Relaxed surfaces of SrMg2N2 (P63/mmc)

Miller indices refer to the conventional cell with roughly a = 3.6 Å, c = 12.9 Å. A slab's termination, or an adsorbate's site, needn't be the most stable one. Unless it was free, the lattice is the bulk crystal's, which may come from another functional.

A (10-10) slab (16 Mg, 16 N and 8 Sr atoms), relaxed in r2SCAN:
40
Lattice="3.5808 0 0 0 12.8665 0 0 0 27.8042" pbc="T T F"
Sr 0 3.217 7.795
Mg 1.79 7.008 8.817
Mg 1.79 12.292 8.817
N 1.79 1.545 8.861
N 1.79 4.888 8.861
N 0 7.653 9.682
N 0 11.647 9.682
Mg 0 0.966 9.869
Mg 0 5.467 9.869
Sr 1.79 9.65 10.403
Sr 1.79 3.217 10.947
Mg 0 7.261 11.811
Mg 0 12.038 11.811
N 0 1.42 11.918
N 0 5.014 11.918
N 1.79 7.819 12.809
N 1.79 11.48 12.809
Mg 1.79 0.843 12.906
Mg 1.79 5.59 12.906
Sr 0 9.65 13.763
Sr 0 3.217 14.041
Mg 1.79 7.277 14.899
Mg 1.79 12.023 14.899
N 1.79 1.386 14.995
N 1.79 5.047 14.995
N 0 7.853 15.886
N 0 11.447 15.886
Mg 0 0.828 15.994
Mg 0 5.605 15.994
Sr 1.79 9.65 16.858
Sr 1.79 3.217 17.402
Mg 0 7.399 17.936
Mg 0 11.9 17.936
N 0 1.22 18.122
N 0 5.214 18.122
N 1.79 7.978 18.943
N 1.79 11.322 18.943
Mg 1.79 0.574 18.987
Mg 1.79 5.859 18.987
Sr 0 9.65 20.01

A (10-10) slab (16 Mg, 16 N and 8 Sr atoms), relaxed in r2SCAN with the first 14 atoms held:
40
Lattice="3.5808 0 0 0 12.8665 0 0 0 26.7705" pbc="T T F"
N 0 1.399 11.835
N 0 5.034 11.835
Mg 0 7.27 11.835
Mg 0 12.03 11.835
Mg 1.79 0.836 12.868
Mg 1.79 5.597 12.868
N 1.79 7.833 12.868
N 1.79 11.467 12.868
Sr 0 3.217 13.902
Sr 0 9.65 13.902
N 1.79 1.399 14.936
N 1.79 5.034 14.936
Mg 1.79 7.27 14.936
Mg 1.79 12.03 14.936
Sr 0 3.217 7.724
Sr 0 9.65 7.729
Mg 1.79 7.003 8.718
Mg 1.79 12.297 8.718
N 1.79 1.519 8.832
N 1.79 4.915 8.832
N 0 7.797 9.562
N 0 11.503 9.562
Mg 0 0.955 9.826
Mg 0 5.478 9.826
Sr 1.79 9.65 10.75
Sr 1.79 3.217 10.888
N 0 7.826 15.848
N 0 11.474 15.848
Mg 0 0.85 15.949
Mg 0 5.583 15.949
Sr 1.79 9.65 17.138
Sr 1.79 3.217 17.193
Mg 0 7.328 17.933
Mg 0 11.972 17.933
N 0 1.365 18.003
N 0 5.068 18.003
N 1.79 7.667 18.674
N 1.79 11.633 18.674
Mg 1.79 0.773 18.916
Mg 1.79 5.661 18.916

A (0001) slab (4 Mg, 4 N and 2 Sr atoms), relaxed in r2SCAN:
10
Lattice="3.5808 0 0 -1.7904 3.1011 0 0 0 26.5936" pbc="T T F"
Mg 0 2.067 7.693
N 1.79 1.034 8.285
Sr 0 0 10.081
N 1.79 1.034 11.899
Mg 0 2.067 12.46
Mg 1.79 1.034 14.133
N 0 2.067 14.694
Sr 0 0 16.513
N 0 2.067 18.309
Mg 1.79 1.034 18.9

A (21-30) slab (36 Mg, 36 N and 18 Sr atoms), relaxed in r2SCAN:
90
Lattice="9.4739 0 0 0 12.8665 0 0 0 25.9488" pbc="T T F"
Sr 0.873 3.217 7.264
Sr 5.345 9.65 8.061
N 2.077 1.379 8.23
N 2.077 5.055 8.23
Mg 1.942 7.161 8.216
Mg 1.942 12.139 8.216
Mg 3.964 0.725 8.628
Mg 3.964 5.708 8.628
N 3.878 7.804 8.588
N 3.878 11.496 8.588
Sr 6.587 3.217 8.7
N 8.126 1.466 9.429
N 8.126 4.967 9.429
Mg 8.144 7.056 9.4
Mg 8.144 12.244 9.4
N 0.595 7.695 9.647
N 0.595 11.605 9.647
Mg 0.67 0.99 9.728
Mg 0.67 5.444 9.728
Sr 2.499 9.65 9.915
Sr 2.868 3.217 10.042
N 4.752 1.386 10.416
N 4.752 5.047 10.416
Mg 4.746 7.35 10.458
Mg 4.746 11.95 10.458
N 6.767 7.77 10.78
N 6.767 11.53 10.78
Mg 6.705 0.894 10.887
Mg 6.705 5.539 10.887
Sr 8.683 9.65 10.93
Sr 8.824 3.217 11.319
Mg 1.332 7.237 11.604
Mg 1.332 12.062 11.604
N 1.374 1.421 11.68
N 1.374 5.012 11.68
Mg 3.386 0.833 12.002
Mg 3.386 5.601 12.002
N 3.359 7.828 12.007
N 3.359 11.472 12.007
Sr 5.393 9.65 12.329
Sr 5.446 3.217 12.456
Mg 7.462 7.278 12.748
Mg 7.462 12.022 12.748
N 7.438 1.393 12.824
N 7.438 5.041 12.824
N 0.006 7.826 13.125
N 0.006 11.474 13.125
Mg 9.455 0.844 13.201
Mg 9.455 5.589 13.201
Sr 1.998 9.65 13.493
Sr 2.051 3.217 13.62
N 4.085 1.395 13.942
N 4.085 5.038 13.942
Mg 4.058 7.266 13.946
Mg 4.058 12.034 13.946
Mg 6.111 0.804 14.345
Mg 6.111 5.629 14.345
N 6.07 7.854 14.268
N 6.07 11.445 14.268
Sr 8.093 9.65 14.63
Sr 8.235 3.217 15.019
Mg 0.739 7.327 15.061
Mg 0.739 11.972 15.061
N 0.677 1.337 15.169
N 0.677 5.097 15.169
Mg 2.698 0.917 15.491
Mg 2.698 5.516 15.491
N 2.692 7.819 15.533
N 2.692 11.48 15.533
Sr 4.576 9.65 15.906
Sr 4.945 3.217 16.034
Mg 6.774 7.423 16.221
Mg 6.774 11.877 16.221
N 6.848 1.261 16.302
N 6.848 5.172 16.302
Mg 8.774 0.623 16.549
Mg 8.774 5.811 16.549
N 8.792 7.899 16.52
N 8.792 11.401 16.52
Sr 0.857 9.65 17.249
Mg 3.48 7.158 17.32
Mg 3.48 12.141 17.32
N 3.565 1.37 17.361
N 3.565 5.063 17.361
Mg 5.502 0.728 17.732
Mg 5.502 5.705 17.732
N 5.366 7.812 17.719
N 5.366 11.488 17.719
Sr 2.099 3.217 17.888
Sr 6.571 9.65 18.684

A (20-21) slab (28 Mg, 28 N and 14 Sr atoms), relaxed in r2SCAN with the first 29 atoms held:
70
Lattice="3.5808 0 0 1.7904 25.9192 0 0 0 27.2411" pbc="T T F"
Sr 1.79 9.21 11.548
N 3.581 0.895 11.588
Mg 3.581 18.083 11.577
N 3.581 20.303 11.844
N 3.581 4.503 12.022
Mg 3.581 6.723 12.29
Sr 1.79 15.597 12.318
N 3.581 23.911 12.279
Mg 1.79 0.212 12.547
Mg 3.581 11.449 12.86
Mg 1.79 4.938 13.116
N 3.581 13.669 13.127
Sr 1.79 21.984 13.088
N 1.79 7.158 13.384
N 3.581 17.277 13.562
N 1.79 10.766 13.818
Mg 3.581 19.497 13.829
Sr 3.581 2.451 13.858
Mg 1.79 12.986 14.086
Mg 3.581 24.223 14.399
Sr 3.581 8.839 14.627
N 1.79 0.524 14.666
Mg 1.79 17.712 14.655
N 1.79 19.932 14.923
N 1.79 4.132 15.101
Mg 1.79 6.352 15.369
Sr 3.581 15.226 15.397
N 1.79 23.54 15.358
Mg 1.79 25.76 15.625
Sr 3.581 3.257 7.748
Mg 3.581 25.201 8.313
N 1.79 1.359 8.594
N 1.79 4.763 9
N 1.79 24.4 9.181
Mg 1.79 6.957 9.336
Sr 3.581 15.982 9.273
Mg 3.581 0.711 9.534
Mg 1.79 11.947 9.935
Sr 3.581 22.619 9.899
Mg 3.581 5.24 10.076
N 1.79 14.167 10.12
N 3.581 7.385 10.276
N 1.79 17.623 10.552
N 3.581 11.296 10.746
Mg 1.79 19.724 10.793
Sr 1.79 2.864 10.853
Mg 3.581 13.443 11.058
Mg 1.79 24.658 11.369
Mg 1.79 11.042 15.883
Sr 3.581 21.602 16.134
Mg 3.581 4.555 16.189
N 1.79 13.231 16.157
N 3.581 6.848 16.326
N 1.79 17.053 16.643
N 3.581 10.421 16.805
Mg 1.79 19.2 16.882
Mg 3.581 12.549 16.986
Sr 1.79 2.052 17.279
Mg 1.79 23.743 17.425
Mg 3.581 17.483 17.596
N 1.79 25.864 17.788
Sr 1.79 8.74 17.863
N 3.581 19.651 17.927
N 3.581 3.853 18.18
Mg 3.581 6.234 18.309
N 3.581 23.023 18.34
Mg 3.581 25.167 18.598
Mg 1.79 4.474 19.07
N 1.79 6.536 19.096
Sr 1.79 21.21 19.208
